Relaxed point defects in Ga2InTe3 (C2/m)

Each is one defect in a periodic cell, named by the atoms that it adds and removes. Nearby atoms may have rearranged, and its site needn't be the most stable one. Unless it was free, the lattice is the bulk crystal's, which may come from another functional.

Te in place of one Ga atom (Ga15In8Te25, charge +3), relaxed in r2SCAN+rVV10:
48
Lattice="-8.9401 6.2317 -0.2213 -2.4857 4.1545 10.4114 8.9401 10.3862 0.2213" pbc="T T T"
Ga -2.498 10.475 0.741
Ga -2.731 6.217 0.854
Ga 6.274 8.371 1.019
Ga 6.148 12.499 1.017
Te -1.136 8.281 1.487
Te -1.209 4.162 1.557
Te -1.092 12.581 1.634
Te -6.426 8.405 1.669
Te 7.704 10.488 1.842
Te 2.521 6.227 1.868
Te 2.396 10.387 1.924
Ga -4.665 10.475 1.887
Ga -4.865 6.252 1.997
Te 2.335 14.599 1.954
Ga 4.138 8.346 2.193
Ga 4.028 12.499 2.208
In -2.185 8.304 4.14
In -2.348 4.187 4.181
In -2.375 16.656 4.231
In -2.178 12.502 4.275
Te -4.059 10.381 4.476
Te -4.154 6.307 4.566
Te -4.168 14.5 4.557
Te 4.708 12.513 4.789
Te -7.38 8.231 5.629
Te 1.624 6.118 5.783
Te 1.825 10.353 5.886
Te 1.66 14.547 5.875
In -0.176 8.373 6.036
In -0.376 4.023 6.084
In -0.361 16.508 6.081
In -0.149 12.387 6.151
Ga -6.889 8.078 8.21
Te -6.545 12.48 8.228
Ga 2.567 10.437 8.457
Ga 2.279 14.568 8.456
Te -5.005 6.255 8.564
Te -5.083 10.105 8.575
Te -10.342 10.345 8.562
Te -4.343 14.875 8.557
Te -1.178 8.351 8.741
Te -1.176 12.334 8.827
Te 4.068 12.609 8.79
Te -1.435 16.478 8.815
Ga -9.061 12.419 9.501
Ga 0.422 10.373 9.661
Ga 0.174 14.47 9.711
Ga -0.02 18.645 9.751

Te in place of one Ga atom (Ga15In8Te25, charge -1), relaxed in r2SCAN+rVV10:
48
Lattice="-8.9401 6.2317 -0.2213 -2.4857 4.1545 10.4114 8.9401 10.3862 0.2213" pbc="T T T"
Ga -2.742 10.381 0.719
Ga -2.669 2.058 0.76
Ga -2.723 6.178 0.807
Ga 6.261 8.271 0.971
Te -1.204 8.3 1.417
Te -1.122 4.141 1.516
Te -1.175 12.429 1.551
Te 2.437 6.216 1.836
Te 7.755 10.367 1.81
Te 2.496 10.381 1.889
Te 2.446 14.512 1.926
Ga -4.809 10.385 2.023
Ga -4.762 6.145 2.095
Te -6.384 8.206 2.085
Ga 4.138 8.28 2.153
Ga 4.156 12.47 2.186
In -2.176 8.323 4.074
In -2.078 4.111 4.223
In -2.122 12.473 4.255
In -2.225 16.591 4.261
Te -4.113 14.483 4.516
Te -3.959 6.193 4.631
Te -4.02 10.409 4.594
Te 4.864 12.484 4.755
Te -7.261 8.266 5.727
Te 1.822 10.413 5.798
In -0.131 8.399 5.86
Te 1.753 14.559 5.892
Te 1.584 6.182 5.977
In -0.126 12.455 6.167
In -0.233 16.562 6.187
In -0.297 4.03 6.306
Te -1.745 8.873 8.112
Ga -6.732 8.2 8.334
Ga -6.821 12.582 8.33
Ga 2.296 10.301 8.435
Te -4.881 6.236 8.545
Te -4.934 14.479 8.499
Ga 2.405 14.523 8.484
Te -10.469 10.118 8.554
Te -5.24 10.427 8.606
Te 4.002 12.362 8.748
Te -1.142 12.498 8.817
Te -1.303 16.48 8.84
Ga 0.137 10.175 9.556
Ga 0.288 14.534 9.662
Ga 0.044 18.648 9.658
Te -0.054 7.091 9.92

Te in place of one Ga atom (Ga15In8Te25, charge -3), relaxed in r2SCAN+rVV10:
48
Lattice="-8.9401 6.2317 -0.2213 -2.4857 4.1545 10.4114 8.9401 10.3862 0.2213" pbc="T T T"
Ga -2.785 6.426 0.368
Ga -2.664 10.41 0.566
Ga -2.749 2.135 0.806
Ga 6.22 8.353 0.981
Te -1.242 8.35 1.509
Te -1.256 12.522 1.618
Te -1.241 4.097 1.717
Te 2.463 6.242 1.715
Te -6.474 8.315 1.777
Ga -4.77 10.402 1.828
Ga -4.686 6.236 1.939
Te 2.36 10.397 1.906
Te 7.66 10.422 1.887
Te 2.443 14.615 1.957
Ga 4.078 8.344 2.143
Ga 4.07 12.486 2.213
In -2.226 8.412 4.231
In -2.288 4.11 4.303
In -2.301 12.48 4.266
In -2.319 16.656 4.338
Te -4.22 10.419 4.45
Te -4.228 14.545 4.525
Te -4.103 6.297 4.555
Te 4.677 12.478 4.824
Te 1.427 6.148 5.27
Te -7.369 8.4 5.77
Te 1.724 10.452 5.816
Te 1.575 14.583 5.942
In -0.098 8.289 5.999
In -0.273 12.443 6.149
In -0.359 4.234 6.229
In -0.297 16.69 6.256
Ga -6.617 8.889 8.329
Ga 2.556 10.381 8.372
Te -4.64 14.715 8.436
Te -5.179 6.254 8.602
Te -4.074 9.528 8.625
Ga 2.27 14.534 8.552
Te -0.929 8.269 8.726
Te -10.48 10.358 8.676
Te -6.644 11.723 8.663
Te -1.316 12.346 8.799
Te 4.044 12.544 8.759
Te -1.279 16.658 8.924
Ga -8.729 8.414 9.474
Ga 0.44 10.417 9.542
Ga -8.912 12.312 9.567
Ga 0.122 14.473 9.66

Te in place of one Ga atom (Ga15In8Te25, charge +2, atomic moments summing to 0.6 μB), relaxed in r2SCAN+rVV10:
48
Lattice="-8.9401 6.2317 -0.2213 -2.4857 4.1545 10.4114 8.9401 10.3862 0.2213" pbc="T T T"
Ga -2.681 6.211 0.823
Ga -2.569 10.478 0.778
Ga 6.262 8.347 1.031
Ga 6.172 12.46 1.013
Te -1.164 8.315 1.539
Te -1.206 4.13 1.6
Te -6.38 8.382 1.587
Te -1.111 12.559 1.651
Te 2.461 6.256 1.878
Te 2.392 10.384 1.91
Ga -4.724 10.495 1.91
Te 7.714 10.45 1.862
Te 2.381 14.6 1.922
Ga -4.821 6.237 1.96
Ga 4.125 8.347 2.207
Ga 4.037 12.482 2.187
In -2.366 4.135 4.207
In -2.27 8.347 4.169
In -2.212 12.494 4.287
In -2.328 16.657 4.283
Te -4.162 6.279 4.541
Te -4.147 10.419 4.505
Te -4.169 14.516 4.574
Te 4.678 12.474 4.773
Te 1.433 6.156 5.603
Te -7.315 8.267 5.648
Te 1.754 10.352 5.901
Te 1.643 14.543 5.885
In -0.396 3.98 6.112
In -0.281 8.415 6.076
In -0.195 12.41 6.165
In -0.309 16.567 6.153
Te -6.42 12.443 7.996
Ga -6.713 8.14 8.233
Ga 2.444 10.444 8.483
Ga 2.281 14.524 8.471
Te -4.961 6.178 8.562
Te -4.845 10.055 8.595
Te -10.251 10.359 8.597
Te -4.546 14.863 8.598
Te -1.191 8.314 8.785
Te -1.269 12.392 8.823
Te 4.045 12.549 8.797
Te -1.338 16.575 8.85
Ga -8.837 12.424 9.397
Ga 0.305 10.415 9.667
Ga 0.169 14.501 9.689
Ga 0.139 18.662 9.715

Te in place of one Ga atom (Ga15In8Te25, charge -2, atomic moments summing to 0.6 μB), relaxed in r2SCAN+rVV10:
48
Lattice="-8.9401 6.2317 -0.2213 -2.4857 4.1545 10.4114 8.9401 10.3862 0.2213" pbc="T T T"
Ga -2.788 10.36 0.698
Ga -2.7 2.089 0.759
Ga -2.875 6.261 0.792
Ga 6.253 8.272 0.966
Te -1.238 8.291 1.41
Te -1.241 4.225 1.515
Te -1.213 12.424 1.565
Te 2.435 6.177 1.794
Te 7.729 10.386 1.809
Te 2.489 10.382 1.898
Ga -4.869 10.323 2.018
Te 2.406 14.53 1.957
Ga -4.925 6.285 2.102
Ga 4.114 8.252 2.118
Te -6.606 8.295 2.218
Ga 4.128 12.484 2.197
In -2.147 8.302 4.095
In -2.116 4.148 4.241
In -2.12 12.451 4.288
In -2.231 16.578 4.267
Te -4.123 14.469 4.487
Te -4.014 6.215 4.612
Te -4.011 10.383 4.585
Te 4.861 12.478 4.765
Te 1.63 6.166 5.828
Te -7.283 8.256 5.77
Te 1.8 10.371 5.8
Te 1.74 14.537 5.915
In -0.169 8.342 5.971
In -0.14 12.413 6.229
In -0.243 16.541 6.206
In -0.28 4.066 6.296
Te -1.849 9.031 8.073
Ga -6.564 12.62 8.138
Ga -6.733 8.229 8.363
Ga 2.344 10.289 8.432
Te -4.752 14.539 8.483
Ga 2.42 14.562 8.507
Te -4.859 6.271 8.554
Te -10.441 10.157 8.559
Te -5.178 10.4 8.592
Te 4.012 12.386 8.748
Te -1.035 12.434 8.879
Te -1.283 16.507 8.867
Ga 0.223 9.837 9.559
Ga 0.294 14.525 9.667
Ga 0.047 18.673 9.695
Te 0.335 6.971 9.778

One interstitial In atom (Ga32In17Te48, charge +1), relaxed in r2SCAN+rVV10:
97
Lattice="-6.4544 -6.2317 -10.6327 6.4544 -10.3862 10.6327 -11.4258 -6.2317 10.1901" pbc="T T T"
Te -4.814 -8.303 -4.733
Te -4.804 -4.158 -4.581
In -6.708 -10.397 -4.452
In -6.742 -6.259 -4.404
Ga -12.998 -10.375 -2.482
Ga -4.145 -12.465 -2.165
Te -11.346 -8.289 -2.156
Ga -4.15 -8.304 -2.163
Ga -4.107 -4.179 -2.014
Te -2.467 -10.377 -1.912
Te -2.439 -6.254 -1.863
Te -2.447 -2.092 -1.885
Te -7.743 -10.398 -1.787
Te -7.765 -6.24 -1.75
Ga -6.254 -12.48 -0.954
Ga -6.259 -8.326 -0.945
Ga -11.529 -12.483 0.483
Ga -11.552 -8.274 0.48
Ga -2.774 -14.553 0.72
Ga -2.792 -10.289 0.702
Ga -2.781 -2.211 0.728
Ga -2.714 -6.253 0.773
Te -15.115 -10.391 1.271
Te -10.111 -10.375 1.335
Te -10.078 -14.57 1.352
Te -15.421 -14.536 1.441
Te -1.321 -16.701 1.539
Te -1.319 -12.413 1.535
Te -1.214 -8.323 1.58
Te -1.204 -4.187 1.583
Te -6.511 -16.652 1.702
Ga -13.617 -12.59 1.699
Te -6.523 -12.476 1.684
Te -6.544 -8.308 1.69
Ga -4.859 -14.56 1.965
Ga -4.871 -10.384 1.964
Ga -4.836 -6.257 1.974
In 0.188 -14.558 3.287
In -11.148 -14.554 4.016
In -11.156 -10.379 4.003
In -2.276 -16.663 4.266
Te -13.085 -16.606 4.283
Te -13.055 -12.467 4.276
In -2.273 -12.445 4.265
In -2.237 -8.332 4.254
In -2.234 -4.188 4.252
Te -4.167 -18.745 4.542
Te -4.153 -14.554 4.521
Te -4.185 -10.375 4.525
Te -4.145 -6.256 4.537
Te -7.275 -4.142 5.598
Te -7.272 -16.603 5.668
Te -7.285 -12.448 5.67
Te -7.276 -8.299 5.668
In -9.183 -18.676 5.913
Te 1.653 -10.402 5.915
In -9.18 -6.22 5.923
Te 1.655 -6.239 5.897
In -9.183 -14.528 5.961
In -9.191 -10.369 5.952
In -0.284 -12.439 6.236
In -0.251 -8.316 6.184
Ga -6.593 -16.607 8.234
Ga -6.604 -12.448 8.239
Ga -6.592 -8.294 8.234
Te -4.924 -14.525 8.504
Te -4.921 -10.373 8.505
Ga 2.315 -10.401 8.488
Te -4.887 -6.227 8.478
Te -10.215 -18.68 8.588
Te -10.211 -14.534 8.627
Te -10.214 -10.367 8.622
Te -10.223 -6.227 8.589
Te 3.993 -8.316 8.734
Te -1.292 -12.483 8.896
Te -1.286 -8.327 8.851
Ga -8.694 -20.767 9.256
Ga -8.71 -16.615 9.432
Ga -8.718 -12.452 9.441
Ga -8.71 -8.296 9.432
Ga 0.187 -14.568 9.743
Ga 0.204 -10.398 9.698
Ga -5.181 -14.53 11.139
Ga -5.17 -10.369 11.142
Te -3.65 -16.577 11.974
Te -3.696 -12.458 11.973
Te -8.978 -16.616 12.075
Te -8.979 -12.457 12.079
Ga -7.183 -18.565 12.339
Ga -7.296 -14.525 12.342
Ga -7.289 -10.39 12.342
Te -0.095 -14.586 12.377
Ga 1.591 -12.517 12.616
In -4.71 -16.6 14.635
In -4.731 -12.457 14.637
Te -6.612 -18.687 14.915
Te -6.632 -14.539 14.916
